Relaxed point defects in Er4Zr3O12 (P-1)

Each is one defect in a periodic cell, named by the atoms that it adds and removes. Nearby atoms may have rearranged, and its site needn't be the most stable one. Unless it was free, the lattice is the bulk crystal's, which may come from another functional.

W in place of one Zr atom (Er16O48WZr11, charge -2, atomic moments summing to 1.8 μB), relaxed in r2SCAN:
76
Lattice="7.3194 -6.2343 0.0047 7.2576 1.2885 -6.2786 10.5214 4.9459 6.2742" pbc="T T T"
Zr 14.643 -4.797 -6.091
Er 11.692 -3.23 -5.443
O 10.158 -1.567 -5.143
O 7.546 0.251 -4.298
W 14.768 -2.221 -4.211
Zr 8.326 -1.652 -4.174
Er 11.552 -0.091 -3.87
O 12.66 -2.043 -3.681
O 11.278 -4.321 -3.573
O 10.456 1.828 -3.546
O 15.719 -0.751 -2.778
O 9.575 -0.641 -2.716
O 13.628 3.219 -2.653
O 8.364 -3.023 -2.625
Er 8.503 1.379 -2.581
Er 14.67 1.258 -2.492
Er 9.437 -4.909 -2.44
O 14.6 -3.092 -2.349
Zr 12.5 -3.377 -2.029
O 5.854 0.905 -1.96
Zr 11.546 2.858 -2.021
O 12.299 0.884 -1.896
O 18.503 0.902 -1.925
O 10.667 -3.4 -1.106
O 15.959 2.829 -1.09
O 9.73 2.856 -1.122
O 6.86 -1.703 -0.878
Er 9.107 -1.655 -0.847
Er 15.367 -1.693 -0.821
Er 14.438 4.544 -0.827
O 19.507 -1.871 -0.682
O 13.073 -1.805 -0.724
O 1.997 0.474 -0.417
O 20.794 0.493 -0.383
O 8.23 0.57 -0.441
O 14.518 0.474 -0.346
Zr 6.26 0.045 0.017
Zr 12.53 -0.009 0.025
Zr 18.821 -0.021 -0.013
O 6.617 -4.115 0.312
O 4.283 -0.519 0.345
O 10.543 -0.497 0.42
O 16.861 -0.514 0.391
O 23.171 -0.438 0.444
O 5.564 1.978 0.615
O 18.229 1.837 0.719
O 11.885 1.887 0.68
Er 9.627 1.692 0.834
Er 10.641 -4.544 0.864
Er 15.96 1.691 0.873
O 9.098 -2.843 1.083
O 15.38 -2.847 1.128
O 14.366 3.39 1.116
O 19.094 -0.935 1.93
O 6.419 -0.569 1.937
O 12.825 -0.938 1.956
Zr 12.532 3.337 2.043
Zr 13.553 -2.923 2.076
Er 10.318 -1.373 2.464
Er 16.671 -1.337 2.479
Er 15.631 4.866 2.477
O 11.469 -3.232 2.719
O 9.299 0.592 2.733
O 15.586 0.588 2.734
O 10.422 2.999 2.672
O 16.711 2.96 2.657
O 13.719 4.311 3.543
O 14.791 -1.903 3.577
O 12.591 1.915 3.58
Er 13.71 0.048 3.831
Zr 10.514 1.637 4.249
O 17.586 -0.397 4.32
Zr 16.794 1.574 4.318
O 14.896 1.544 5.122
Er 13.373 3.242 5.435
O 11.134 3.108 5.585

W in place of one Zr atom (Er16O48WZr11, charge -4), loosely relaxed in r2SCAN:
76
Lattice="7.3194 -6.2343 0.0047 7.2576 1.2885 -6.2786 10.5214 4.9459 6.2742" pbc="T T T"
Zr 14.644 -4.682 -5.989
Er 11.726 -3.259 -5.446
O 10.168 -1.577 -5.142
W 14.753 -2.475 -4.32
O 7.558 0.195 -4.284
Zr 8.35 -1.663 -4.167
Er 11.578 -0.11 -3.873
O 12.661 -2.04 -3.721
O 11.217 -4.323 -3.591
O 10.532 1.815 -3.53
O 9.605 -0.644 -2.702
Er 8.504 1.434 -2.658
O 8.358 -3.012 -2.598
O 15.874 -0.588 -2.572
O 13.633 3.227 -2.629
Er 14.696 1.257 -2.462
Er 9.416 -4.917 -2.44
O 14.586 -3.06 -2.323
Zr 12.497 -3.375 -2.095
Zr 11.561 2.843 -1.996
O 5.805 0.907 -1.934
O 12.331 0.868 -1.887
O 18.536 0.94 -1.917
O 10.662 -3.397 -1.097
O 15.974 2.814 -1.092
O 9.733 2.874 -1.126
O 6.849 -1.658 -0.922
Er 15.356 -1.685 -0.818
Er 9.089 -1.644 -0.84
Er 14.456 4.549 -0.825
O 13.042 -1.802 -0.737
O 19.524 -1.89 -0.637
O 2.023 0.435 -0.455
O 20.789 0.48 -0.396
O 8.216 0.592 -0.433
O 14.494 0.487 -0.282
Zr 12.518 -0.023 0.031
Zr 18.821 -0.026 -0.016
Zr 6.257 0.056 0.029
O 6.522 -4.042 0.134
O 4.297 -0.558 0.351
O 10.524 -0.497 0.431
O 16.864 -0.523 0.406
O 23.154 -0.466 0.407
O 11.863 1.893 0.643
O 5.541 1.965 0.681
Er 9.611 1.699 0.823
O 18.242 1.783 0.782
Er 10.561 -4.56 0.871
Er 15.97 1.697 0.887
O 15.366 -2.854 1.138
O 9.056 -2.847 1.133
O 14.377 3.379 1.096
O 19.106 -0.93 1.914
O 12.819 -0.946 1.957
O 6.447 -0.559 1.952
Zr 12.543 3.354 1.999
Zr 13.536 -2.934 2.091
Er 10.301 -1.367 2.501
Er 16.67 -1.325 2.484
Er 15.674 4.906 2.461
O 16.695 2.961 2.638
O 9.298 0.627 2.714
O 15.564 0.582 2.723
O 10.428 3.024 2.656
O 11.467 -3.21 2.778
O 12.591 1.91 3.503
O 13.72 4.3 3.511
O 14.793 -1.898 3.58
Er 13.694 0.049 3.829
Zr 10.535 1.665 4.231
O 17.613 -0.388 4.256
Zr 16.776 1.57 4.327
O 14.84 1.541 5.085
Er 13.371 3.24 5.422
O 11.179 3.011 5.605

W in place of one Zr atom (Er16O48WZr11, charge -3, atomic moments summing to 1 μB), loosely relaxed in r2SCAN:
76
Lattice="7.3194 -6.2343 0.0047 7.2576 1.2885 -6.2786 10.5214 4.9459 6.2742" pbc="T T T"
Zr 14.63 -4.751 -6.015
Er 11.726 -3.247 -5.445
O 10.165 -1.572 -5.144
W 14.72 -2.383 -4.285
O 7.563 0.22 -4.283
Zr 8.342 -1.664 -4.172
Er 11.557 -0.088 -3.875
O 12.652 -2.011 -3.717
O 11.226 -4.327 -3.598
O 10.476 1.825 -3.535
O 9.589 -0.643 -2.703
O 15.805 -0.649 -2.66
O 8.364 -3.019 -2.612
Er 8.5 1.382 -2.6
O 13.625 3.225 -2.633
Er 14.683 1.257 -2.473
Er 9.419 -4.919 -2.432
O 14.618 -3.058 -2.368
Zr 12.507 -3.377 -2.106
O 5.85 0.911 -1.952
Zr 11.549 2.85 -2.006
O 12.306 0.878 -1.892
O 18.526 0.925 -1.919
O 10.677 -3.407 -1.111
O 15.965 2.818 -1.092
O 9.726 2.864 -1.121
O 6.856 -1.673 -0.905
O 13.066 -1.804 -0.758
Er 9.102 -1.663 -0.842
Er 15.368 -1.683 -0.819
Er 14.441 4.539 -0.828
O 19.511 -1.887 -0.649
O 1.996 0.457 -0.421
O 20.795 0.485 -0.386
O 8.228 0.583 -0.441
O 14.499 0.484 -0.306
Zr 12.52 -0.028 0.023
Zr 18.824 -0.023 -0.008
Zr 6.26 0.053 0.025
O 6.612 -4.054 0.181
O 4.288 -0.528 0.344
O 10.53 -0.512 0.431
O 16.862 -0.515 0.399
O 23.167 -0.463 0.402
O 11.873 1.883 0.668
O 5.557 1.969 0.662
Er 9.622 1.696 0.833
O 18.236 1.806 0.756
Er 10.607 -4.549 0.864
Er 15.962 1.698 0.882
O 9.05 -2.869 1.107
O 15.375 -2.852 1.138
O 14.373 3.388 1.109
O 19.098 -0.933 1.924
O 6.432 -0.562 1.945
O 12.825 -0.946 1.954
Zr 12.54 3.347 2.022
Zr 13.545 -2.931 2.088
Er 10.304 -1.37 2.495
Er 16.67 -1.331 2.484
Er 15.66 4.898 2.466
O 16.706 2.965 2.645
O 9.302 0.617 2.727
O 15.574 0.587 2.729
O 10.428 3.014 2.668
O 11.46 -3.223 2.75
O 13.723 4.309 3.532
O 14.791 -1.9 3.581
O 12.593 1.917 3.551
Er 13.703 0.05 3.834
Zr 10.526 1.657 4.244
O 17.596 -0.395 4.288
Zr 16.788 1.574 4.317
O 14.874 1.544 5.111
Er 13.369 3.243 5.431
O 11.149 3.065 5.611

W in place of one Zr atom (Er16O48WZr11, charge -1, atomic moments summing to 2.8 μB), loosely relaxed in r2SCAN:
76
Lattice="7.3194 -6.2343 0.0047 7.2576 1.2885 -6.2786 10.5214 4.9459 6.2742" pbc="T T T"
O 13.952 -3.051 -5.587
Er 11.725 -3.272 -5.44
O 10.128 -1.539 -5.159
Zr 14.562 -1.628 -4.25
O 7.51 0.33 -4.34
Zr 8.296 -1.598 -4.235
Er 11.377 -0.058 -3.846
O 12.468 -1.935 -3.606
O 10.31 1.899 -3.567
O 11.35 -4.331 -3.546
O 8.384 -2.986 -2.664
O 14.644 -3.01 -2.67
O 9.505 -0.599 -2.72
O 15.779 -0.614 -2.716
O 13.611 3.221 -2.681
Er 8.414 1.338 -2.479
Er 9.45 -4.893 -2.438
Er 14.709 1.338 -2.447
Zr 12.543 -3.344 -2.065
Zr 11.514 2.895 -2.066
O 5.994 0.92 -1.935
O 12.27 0.913 -1.941
O 18.544 0.915 -1.935
O 10.725 -3.387 -1.116
O 9.686 2.837 -1.127
O 15.949 2.819 -1.117
Er 9.153 -1.697 -0.854
Er 15.43 -1.704 -0.847
Er 14.431 4.55 -0.827
O 6.903 -1.85 -0.701
O 13.174 -1.863 -0.706
O 19.469 -1.868 -0.707
O 2.001 0.485 -0.434
O 8.242 0.516 -0.389
O 14.521 0.495 -0.375
O 20.786 0.506 -0.379
W 7.32 -6.233 0.004
Zr 6.275 0.009 0.006
Zr 12.55 0.001 -0.001
Zr 18.825 -0.007 -0.007
O 4.314 -0.504 0.377
O 10.579 -0.493 0.374
O 16.858 -0.514 0.388
O 23.1 -0.482 0.432
O 5.631 1.869 0.705
O 11.926 1.865 0.705
O 18.197 1.851 0.702
Er 10.67 -4.548 0.826
Er 9.669 1.706 0.846
Er 15.947 1.698 0.854
O 9.15 -2.818 1.116
O 15.414 -2.835 1.126
O 14.375 3.389 1.115
O 6.555 -0.913 1.934
O 12.83 -0.913 1.94
O 19.107 -0.918 1.934
Zr 13.586 -2.894 2.064
Zr 12.557 3.346 2.063
Er 10.39 -1.337 2.445
Er 15.651 4.896 2.437
Er 16.687 -1.336 2.478
O 11.489 -3.219 2.68
O 9.321 0.615 2.715
O 15.596 0.601 2.719
O 10.456 3.011 2.668
O 16.716 2.988 2.664
O 13.75 4.333 3.545
O 14.79 -1.897 3.565
O 12.632 1.937 3.604
Er 13.722 0.06 3.844
Zr 10.538 1.631 4.249
Zr 16.805 1.599 4.235
O 17.591 -0.329 4.339
O 14.973 1.541 5.158
Er 13.375 3.274 5.44
O 11.148 3.053 5.585

W in place of one Zr atom (Er16O48WZr11, atomic moments summing to 1.9 μB), relaxed in r2SCAN:
76
Lattice="7.3194 -6.2343 0.0047 7.2576 1.2885 -6.2786 10.5214 4.9459 6.2742" pbc="T T T"
O 14.003 -3.069 -5.462
Er 11.715 -3.223 -5.417
O 10.139 -1.545 -5.154
O 7.542 0.374 -4.335
Zr 8.297 -1.6 -4.238
W 14.574 -1.622 -4.165
Er 11.382 -0.074 -3.824
O 11.344 -4.324 -3.551
O 12.495 -1.938 -3.565
O 10.307 1.886 -3.562
O 8.371 -3.012 -2.697
O 14.657 -3.004 -2.701
O 9.495 -0.613 -2.714
O 15.798 -0.605 -2.712
O 13.604 3.22 -2.691
Er 14.692 1.321 -2.46
Er 9.467 -4.888 -2.446
Er 8.427 1.342 -2.448
Zr 11.507 2.892 -2.074
Zr 12.54 -3.34 -2.037
O 12.278 0.912 -1.952
O 5.994 0.927 -1.936
O 18.545 0.914 -1.947
O 10.707 -3.393 -1.102
O 9.683 2.829 -1.126
O 15.948 2.832 -1.131
Er 15.432 -1.695 -0.856
Er 14.389 4.534 -0.857
O 6.868 -1.821 -0.815
Er 9.125 -1.706 -0.844
O 13.184 -1.887 -0.68
O 19.452 -1.862 -0.722
O 1.978 0.496 -0.389
O 8.239 0.503 -0.373
O 14.51 0.492 -0.392
O 20.795 0.51 -0.366
Zr 7.326 -6.208 0.02
Zr 6.274 -0.011 -0.007
Zr 12.543 -0.009 -0.001
Zr 18.828 0.001 -0.006
O 4.307 -0.502 0.399
O 10.575 -0.522 0.364
O 16.856 -0.502 0.373
O 23.135 -0.475 0.373
O 5.639 1.852 0.702
O 11.924 1.855 0.71
O 18.198 1.872 0.675
Er 9.664 1.703 0.843
Er 15.937 1.701 0.822
Er 10.699 -4.541 0.856
O 15.42 -2.833 1.119
O 14.367 3.415 1.109
O 9.071 -2.839 1.15
O 6.612 -0.995 1.911
O 12.826 -0.913 1.935
O 19.1 -0.919 1.939
Zr 13.586 -2.892 2.044
Zr 12.549 3.34 2.062
Er 10.381 -1.343 2.44
Er 16.668 -1.343 2.441
Er 15.63 4.906 2.432
O 16.717 3.013 2.61
O 11.483 -3.229 2.658
O 9.326 0.613 2.715
O 15.584 0.611 2.697
O 10.449 3.011 2.673
O 14.783 -1.896 3.554
O 12.624 1.943 3.618
O 13.754 4.339 3.557
Er 13.712 0.054 3.839
Zr 10.525 1.606 4.224
Zr 16.786 1.621 4.165
O 17.545 -0.353 4.356
O 14.987 1.537 5.157
Er 13.405 3.25 5.434
O 11.146 3.092 5.587

W in place of one Zr atom (Er32O96WZr23, charge +2), relaxed in r2SCAN:
152
Lattice="1.966 2.5769 -12.5574 3.0726 -11.1803 -6.2693 -11.5662 1.2884 -6.2788" pbc="T T T"
O -3.453 -6.706 -22.365
O -6.445 -5.362 -21.496
Er -5.335 -7.223 -21.253
Zr -2.253 -5.713 -20.864
O -1.49 -7.695 -20.76
O -4.103 -5.772 -19.946
Er -5.676 -4.063 -19.67
O -7.948 -4.21 -19.581
O -9.086 2.199 -19.613
O -1.645 -4.235 -19.521
O -5.544 -8.098 -19.197
O 0.776 -8.145 -19.186
O -6.59 -1.856 -19.217
O -4.251 -2.868 -18.453
O -1.863 -6.737 -18.145
Er -4.12 -6.903 -17.978
Er 2.131 -6.872 -17.991
Er -5.163 -0.682 -17.985
O -5.697 -5.199 -17.715
O 0.594 -5.232 -17.716
O -6.747 1.037 -17.721
O -9.254 3.04 -17.065
O -8.27 -3.285 -16.91
O -2.005 -3.29 -16.894
Zr -7.515 -5.261 -16.777
Zr -1.248 -5.268 -16.779
Zr -8.553 0.938 -16.756
Er -4.435 -3.719 -16.387
Er 1.841 -3.733 -16.389
Er -5.484 2.53 -16.392
O 1.83 -8.008 -16.153
O -3.339 -5.602 -16.159
O 2.975 -5.612 -16.233
O -4.4 0.638 -16.167
O -4.476 -7.998 -16.106
O -5.513 -1.773 -16.114
O 0.779 -1.765 -16.103
O -6.328 -4.301 -15.269
O -0.042 -4.27 -15.282
O -8.477 -0.455 -15.251
O -7.408 1.978 -15.286
O -7.473 -6.711 -15.219
O -1.163 -6.668 -15.225
O -2.217 -0.432 -15.234
Er -0.071 -8.55 -14.998
Er -6.303 -8.535 -15.001
Er -7.382 -2.336 -14.996
Er -1.137 -2.329 -15.008
Zr -3.248 -6.997 -14.602
Zr 3.029 -7.007 -14.639
Zr -4.319 -0.771 -14.617
Zr 1.931 -0.804 -14.633
O -2.499 -8.971 -14.486
O 3.799 -8.986 -14.517
O 2.716 -2.762 -14.511
O -3.551 -2.746 -14.492
O -5.096 -7.101 -13.66
O 1.2 -7.068 -13.697
O -6.149 -0.832 -13.672
O 0.13 -0.817 -13.686
Er -1.445 0.849 -13.45
Er -6.65 -5.372 -13.379
Er -0.37 -5.355 -13.402
Er -7.696 0.876 -13.389
O -2.631 -5.527 -13.251
O -3.688 0.702 -13.264
O -9.946 0.701 -13.245
O -8.907 -5.613 -13.149
O -0.255 -9.389 -12.924
O -7.57 -3.19 -12.934
O -1.297 -3.149 -12.934
O -6.673 -9.36 -12.813
Zr -3.263 -3.658 -12.552
Zr 3.01 -3.65 -12.573
Zr -4.303 2.568 -12.555
Zr -2.224 -9.884 -12.549
Zr -9.537 -3.666 -12.532
O 0.147 2.043 -12.29
O -5.23 -4.167 -12.17
O 1.042 -4.126 -12.171
O -6.272 2.073 -12.18
O 2.38 -1.703 -11.956
O 3.419 -8.018 -11.859
O -3.896 -1.79 -11.853
O -2.838 -8.018 -11.839
Er -5.082 -8.166 -11.653
Er 1.169 -8.192 -11.715
Er -6.157 -1.962 -11.702
Er 0.124 -1.944 -11.725
O -6.657 -6.499 -11.419
O -0.378 -6.485 -11.432
O -7.727 -0.248 -11.407
O -1.431 -0.216 -11.444
O -9.243 -4.554 -10.593
O -2.976 -4.571 -10.612
O -10.325 1.67 -10.587
O -4.028 1.655 -10.618
Zr -8.459 -6.513 -10.471
Zr -2.207 -6.545 -10.487
Zr -9.556 -0.309 -10.466
Zr -3.279 -0.319 -10.502
Er -5.39 -4.988 -10.096
Er 0.856 -4.98 -10.108
Er -6.456 1.234 -10.106
Er -0.223 1.219 -10.103
O -4.31 -6.884 -9.87
O 1.951 -6.862 -9.853
O -5.364 -0.648 -9.879
O 0.946 -0.605 -9.885
O 0.881 -9.295 -9.819
O -6.485 -3.046 -9.823
O -0.199 -3.016 -9.836
O -7.306 -5.551 -9.001
O -1.014 -5.543 -8.99
O -8.357 0.692 -8.951
O -2.052 0.682 -8.998
O -2.127 -7.954 -8.936
O -9.502 -1.704 -8.871
O -3.188 -1.714 -8.946
Er -1.043 -9.846 -8.712
Er -8.369 -3.583 -8.716
Er -2.092 -3.598 -8.717
Zr 2.027 -8.254 -8.349
Zr 0.988 -2.055 -8.327
Zr -5.279 -2.048 -8.325
O -4.522 -4.026 -8.21
O 1.743 -4.031 -8.194
O 2.727 -10.356 -8.039
O 0.22 -8.353 -7.383
O -7.121 -2.084 -7.388
O -0.83 -2.117 -7.389
Er -1.364 -6.635 -7.119
Er -8.658 -0.445 -7.113
Er -2.408 -0.413 -7.126
O -4.664 -0.579 -6.959
O -2.276 -4.448 -6.651
Zr -4.247 -4.946 -6.273
Zr 0.983 1.288 -6.278
O 0.063 -5.46 -5.887
O -7.302 0.828 -5.918
O -0.983 0.782 -5.907
O -4.882 -3.081 -5.584
O 2.559 -9.515 -5.491
O 1.421 -3.106 -5.524
Er -0.852 -3.253 -5.434
O -2.424 -1.544 -5.158
O -5.037 0.378 -4.344
Zr -4.274 -1.603 -4.24
Er -1.192 -0.093 -3.852
O -0.082 -1.954 -3.608
O -3.073 -0.61 -2.739
W 0.001 -0.001 0.001

W in place of one Zr atom (Er32O96WZr23, charge +1, atomic moments summing to 1 μB), relaxed in r2SCAN:
152
Lattice="1.966 2.5769 -12.5574 3.0726 -11.1803 -6.2693 -11.5662 1.2884 -6.2788" pbc="T T T"
W -6.525 -7.314 -25.1
O -3.466 -6.705 -22.377
O -6.449 -5.374 -21.501
Er -5.351 -7.244 -21.277
Zr -2.264 -5.713 -20.876
O -1.501 -7.693 -20.758
O -4.102 -5.773 -19.95
Er -5.669 -4.07 -19.674
O -7.932 -4.231 -19.552
O -1.648 -4.233 -19.53
O -9.008 2.086 -19.534
O -5.542 -8.099 -19.208
O 0.775 -8.128 -19.186
O -6.587 -1.868 -19.214
O -4.248 -2.87 -18.451
O -1.858 -6.741 -18.127
Er -4.12 -6.904 -17.982
Er 2.155 -6.87 -17.991
Er -5.163 -0.676 -17.986
O -5.69 -5.203 -17.711
O 0.597 -5.21 -17.71
O -6.737 1.027 -17.715
O -9.292 2.991 -16.999
O -8.271 -3.283 -16.902
O -1.997 -3.287 -16.892
Zr -7.517 -5.262 -16.776
Zr -1.239 -5.265 -16.77
Zr -8.559 0.964 -16.781
Er -4.434 -3.717 -16.383
Er 1.846 -3.712 -16.382
Er -5.483 2.526 -16.39
O -3.337 -5.601 -16.158
O 2.953 -5.601 -16.189
O -4.389 0.642 -16.164
O -4.477 -7.996 -16.107
O 1.831 -8.002 -16.146
O -5.505 -1.764 -16.112
O 0.78 -1.752 -16.103
O -6.322 -4.28 -15.268
O -0.038 -4.268 -15.273
O -7.385 1.976 -15.287
O -7.448 -6.688 -15.224
O -1.164 -6.669 -15.219
O -8.48 -0.433 -15.234
O -2.204 -0.427 -15.226
Er -6.336 -8.545 -14.995
Er -0.062 -8.547 -14.998
Er -7.386 -2.318 -14.999
Er -1.114 -2.318 -15.002
Zr -3.261 -7.002 -14.606
Zr 3.023 -7.003 -14.626
Zr -4.308 -0.765 -14.615
Zr 1.957 -0.762 -14.611
O -2.502 -8.973 -14.488
O 3.787 -8.986 -14.507
O -3.546 -2.741 -14.49
O 2.725 -2.736 -14.494
O -5.1 -7.097 -13.661
O 1.197 -7.066 -13.686
O -6.136 -0.821 -13.673
O 0.14 -0.814 -13.674
Er -6.654 -5.365 -13.393
Er -0.377 -5.358 -13.398
Er -7.698 0.88 -13.4
Er -1.426 0.864 -13.434
O -2.639 -5.525 -13.256
O -3.672 0.712 -13.266
O -8.912 -5.547 -13.225
O -9.952 0.711 -13.249
O -6.661 -9.383 -12.852
O -0.259 -9.387 -12.926
O -7.569 -3.162 -12.93
O -1.294 -3.15 -12.93
Zr -2.229 -9.884 -12.552
Zr -3.263 -3.655 -12.552
Zr 3.011 -3.657 -12.561
Zr -4.296 2.573 -12.551
Zr 4.056 -9.89 -12.547
Zr -9.537 -3.655 -12.541
O 0.135 2.07 -12.253
O -5.232 -4.161 -12.174
O 1.043 -4.149 -12.173
O -6.267 2.075 -12.177
O 3.426 -8.022 -11.855
O 2.385 -1.766 -11.878
O -2.854 -8.023 -11.838
O -3.887 -1.787 -11.847
Er -5.099 -8.175 -11.669
Er 1.173 -8.192 -11.704
Er -6.149 -1.953 -11.705
Er 0.128 -1.947 -11.71
O -6.666 -6.498 -11.429
O -0.39 -6.49 -11.43
O -7.723 -0.246 -11.417
O -1.426 -0.214 -11.442
O -9.25 -4.575 -10.608
O -2.979 -4.57 -10.613
O -10.314 1.674 -10.596
O -4.025 1.662 -10.615
Zr -8.481 -6.55 -10.489
Zr -2.217 -6.546 -10.488
Zr -9.548 -0.309 -10.476
Zr -3.265 -0.31 -10.497
Er -5.411 -4.993 -10.101
Er 0.86 -4.993 -10.104
Er -6.464 1.236 -10.105
Er -0.192 1.234 -10.108
O -4.321 -6.884 -9.876
O 1.954 -6.878 -9.871
O -5.362 -0.642 -9.883
O 0.922 -0.622 -9.881
O 0.858 -9.287 -9.818
O -6.486 -3.044 -9.83
O -0.204 -3.031 -9.835
O -7.304 -5.559 -8.999
O -1.021 -5.547 -8.99
O -8.357 0.691 -8.957
O -2.049 0.684 -8.996
O -2.137 -7.954 -8.939
O -9.478 -1.71 -8.913
O -3.189 -1.711 -8.945
Er -1.043 -9.838 -8.712
Er -8.371 -3.599 -8.721
Er -2.091 -3.594 -8.719
Zr 2.034 -8.275 -8.326
Zr -5.286 -2.046 -8.332
Zr 0.991 -2.049 -8.329
O -4.527 -4.024 -8.211
O 1.746 -4.027 -8.201
O 2.765 -10.3 -8.103
O 0.212 -8.339 -7.387
O -7.122 -2.102 -7.393
O -0.835 -2.108 -7.391
Er -1.362 -6.636 -7.117
Er -8.68 -0.442 -7.112
Er -2.406 -0.407 -7.12
O -4.668 -0.571 -6.975
O -2.277 -4.441 -6.651
Zr -4.246 -4.944 -6.273
O 0.062 -5.445 -5.889
O -7.302 0.817 -5.916
O -0.984 0.788 -5.895
O 2.486 -9.405 -5.556
O -4.877 -3.079 -5.573
O 1.406 -3.081 -5.549
Er -0.857 -3.241 -5.427
O -2.424 -1.541 -5.154
O -5.024 0.382 -4.345
Zr -4.261 -1.599 -4.227
Er -1.173 -0.066 -3.824
O -0.076 -1.936 -3.598
O -3.059 -0.606 -2.726

W in place of one Zr atom (Er16O48WZr11, charge +2), loosely relaxed in HSE06:
76
Lattice="7.3194 -6.2343 0.0047 7.2576 1.2885 -6.2786 10.5214 4.9459 6.2742" pbc="T T T"
O 14.078 -3.292 -5.486
Er 11.682 -3.222 -5.442
O 10.11 -1.556 -5.173
O 7.604 0.443 -4.529
Zr 8.31 -1.644 -4.199
Zr 14.614 -1.576 -4.188
Er 11.391 -0.047 -3.839
O 12.505 -1.96 -3.679
O 11.353 -4.347 -3.598
O 10.325 1.888 -3.559
O 8.343 -3.064 -2.68
O 14.65 -2.999 -2.662
O 9.449 -0.624 -2.746
O 15.756 -0.608 -2.733
O 13.601 3.237 -2.652
Er 9.514 -4.888 -2.448
Er 14.682 1.344 -2.443
Er 8.445 1.371 -2.439
Zr 12.573 -3.333 -2.081
Zr 11.505 2.895 -2.068
O 6.007 0.916 -1.974
O 12.265 0.924 -1.934
O 18.556 0.917 -1.934
O 10.731 -3.453 -1.137
O 9.681 2.815 -1.127
O 15.958 2.834 -1.116
Er 14.365 4.514 -0.879
Er 9.162 -1.695 -0.828
Er 15.43 -1.694 -0.835
O 6.897 -1.923 -0.654
O 13.159 -1.856 -0.741
O 19.431 -1.845 -0.715
O 8.232 0.482 -0.392
O 14.517 0.501 -0.377
O 20.825 0.476 -0.355
O 1.814 0.519 -0.273
W 7.321 -6.233 0.003
Zr 6.275 0.004 -0.002
Zr 12.55 0.001 -0.001
Zr 18.825 -0.002 0.001
O 23.284 -0.512 0.276
O 4.275 -0.475 0.352
O 10.583 -0.499 0.376
O 16.868 -0.481 0.391
O 5.67 1.847 0.715
O 11.941 1.859 0.738
O 18.203 1.925 0.653
Er 9.669 1.695 0.834
Er 15.937 1.697 0.828
Er 10.736 -4.511 0.879
O 9.143 -2.833 1.116
O 15.419 -2.813 1.126
O 14.369 3.455 1.136
O 6.543 -0.915 1.933
O 12.834 -0.925 1.933
O 19.093 -0.913 1.973
Zr 13.596 -2.895 2.067
Zr 12.527 3.335 2.08
Er 16.656 -1.37 2.439
Er 10.418 -1.343 2.441
Er 15.587 4.89 2.447
O 11.5 -3.235 2.653
O 9.344 0.609 2.733
O 15.651 0.625 2.745
O 10.45 3 2.66
O 16.757 3.065 2.68
O 14.776 -1.887 3.557
O 13.746 4.349 3.598
O 12.595 1.96 3.677
Er 13.709 0.048 3.836
Zr 10.485 1.579 4.187
Zr 16.791 1.646 4.198
O 17.495 -0.443 4.527
O 14.989 1.558 5.172
Er 13.422 3.218 5.44
O 11.021 3.297 5.484

W in place of one Zr atom (Er16O48WZr11, charge +1, atomic moments summing to 1 μB), relaxed in HSE06:
76
Lattice="7.3194 -6.2343 0.0047 7.2576 1.2885 -6.2786 10.5214 4.9459 6.2742" pbc="T T T"
W 7.265 1.294 -6.266
O 14.003 -3.177 -5.529
Er 11.704 -3.216 -5.431
O 10.13 -1.548 -5.154
O 7.579 0.408 -4.444
Zr 8.304 -1.614 -4.215
Zr 14.593 -1.603 -4.201
Er 11.384 -0.044 -3.832
O 11.362 -4.342 -3.58
O 12.492 -1.942 -3.635
O 10.323 1.901 -3.551
O 8.361 -3.028 -2.668
O 14.648 -3.001 -2.651
O 9.469 -0.611 -2.73
O 15.764 -0.609 -2.725
O 13.609 3.237 -2.653
Er 9.486 -4.882 -2.439
Er 14.698 1.342 -2.438
Er 8.436 1.36 -2.445
Zr 12.562 -3.332 -2.069
Zr 11.509 2.899 -2.059
O 6.002 0.924 -1.949
O 12.267 0.93 -1.925
O 18.563 0.928 -1.919
O 10.729 -3.443 -1.123
O 9.689 2.827 -1.117
O 15.965 2.834 -1.107
Er 14.386 4.522 -0.861
Er 9.156 -1.691 -0.833
Er 15.432 -1.692 -0.83
O 6.896 -1.877 -0.683
O 13.163 -1.855 -0.722
O 19.446 -1.848 -0.713
O 8.235 0.5 -0.377
O 14.522 0.504 -0.37
O 20.832 0.475 -0.35
O 1.83 0.514 -0.301
Zr 6.274 0.009 0.007
Zr 12.554 0.005 0.009
Zr 18.836 0 0.009
O 23.28 -0.505 0.313
O 4.277 -0.465 0.367
O 10.587 -0.495 0.383
O 16.874 -0.49 0.394
O 5.662 1.857 0.726
O 11.944 1.862 0.747
O 18.211 1.886 0.694
Er 9.675 1.702 0.848
Er 15.951 1.7 0.848
Er 10.724 -4.512 0.876
O 9.142 -2.824 1.123
O 15.422 -2.817 1.134
O 14.377 3.454 1.139
O 6.547 -0.919 1.935
O 12.84 -0.919 1.942
O 19.105 -0.915 1.965
Zr 13.599 -2.889 2.072
Zr 12.547 3.342 2.087
Er 10.411 -1.332 2.452
Er 16.673 -1.349 2.463
Er 15.62 4.895 2.454
O 11.501 -3.227 2.665
O 9.347 0.619 2.743
O 15.638 0.622 2.744
O 10.46 3.013 2.676
O 16.747 3.04 2.675
O 14.784 -1.889 3.566
O 13.747 4.353 3.597
O 12.618 1.953 3.655
Er 13.723 0.054 3.849
Zr 10.518 1.613 4.223
Zr 16.806 1.626 4.222
O 17.53 -0.391 4.463
O 14.982 1.556 5.17
Er 13.406 3.224 5.448
O 11.11 3.178 5.564
